Relaxed crystal structures

MnAlF5 (Cmcm), relaxed in r2SCAN+U+rVV10:
{"group": "Cmcm", "cell": {"a": 3.582, "b": 9.863, "c": 9.465}, "sites": [["Mn", "4a", 0, 0, 0], ["Al", "4c", 0, 0.2961, 0.25], ["F", "4c", 0, 0.8088, 0.25], ["F", "8f", 0, 0.1723, 0.1156], ["F", "8f", 0, 0.4294, 0.1155]]}

KMnF4 (P-1), relaxed in r2SCAN+U+rVV10:
{"group": "P-1", "cell": {"a": 3.358, "b": 4.22, "c": 6.671, "alpha": 67.97, "beta": 92.46, "gamma": 74.3}, "sites": [["Mn", "1a", 0, 0, 0], ["K", "1f", 0.5, 0, 0.5], ["F", "2i", 0.349, 0.2375, 0.0659], ["F", "2i", 0.0891, 0.7152, 0.2947]]}

K2MnF5 (P-1), relaxed in r2SCAN+U+rVV10:
{"group": "P-1", "cell": {"a": 6.085, "b": 7.161, "c": 7.151, "alpha": 87.76, "beta": 67.17, "gamma": 61.66}, "sites": [["Mn", "2i", 0.1414, 0.7922, 0.8228], ["K", "2i", 0.3937, 0.8958, 0.3187], ["K", "2i", 0.8537, 0.48, 0.7582], ["F", "2i", 0.9052, 0.0954, 0.8623], ["F", "2i", 0.3734, 0.5128, 0.8364], ["F", "2i", 1.0786, 0.7363, 0.5743], ["F", "2i", 0.4464, 0.8196, 0.6696], ["F", "2i", 0.8428, 0.7656, -0.0129]]}

K2MnF5 (P-1), relaxed in PBEsol:
{"group": "P-1", "cell": {"a": 6.157, "b": 7.15, "c": 7.252, "alpha": 87.52, "beta": 67.54, "gamma": 62.23}, "sites": [["Mn", "2i", 0.1316, 0.7964, 0.8213], ["K", "2i", 0.3981, 0.8922, 0.3176], ["K", "2i", 0.8341, 0.4882, 0.7631], ["F", "2i", 0.9028, 0.0933, 0.8598], ["F", "2i", 0.3621, 0.5212, 0.8355], ["F", "2i", 0.0672, 0.7373, 0.5773], ["F", "2i", 0.4263, 0.8297, 0.6717], ["F", "2i", 0.8436, 0.7649, 0.9851]]}

K2MnF5 (C2/c), relaxed in r2SCAN+U+rVV10:
{"group": "C2/c", "cell": {"a": 11.565, "b": 5.699, "c": 8.205, "beta": 110.07}, "sites": [["Mn", "4a", 0, 0, 0], ["K", "8f", 0.1635, 0.4599, 0.332], ["F", "4e", 0, 0.1014, 0.25], ["F", "8f", 0.1269, 0.2132, 0.0325], ["F", "8f", 0.8822, 0.2361, 0.9107]]}

K2MnF5 (P4/mmm), relaxed in r2SCAN+U+rVV10:
{"group": "P4/mmm", "cell": {"a": 5.704, "c": 4.08}, "sites": [["Mn", "1a", 0, 0, 0], ["K", "2e", 0, 0.5, 0.5], ["F", "1b", 0, 0, 0.5], ["F", "4j", 0.2308, 0.2308, 0]]}
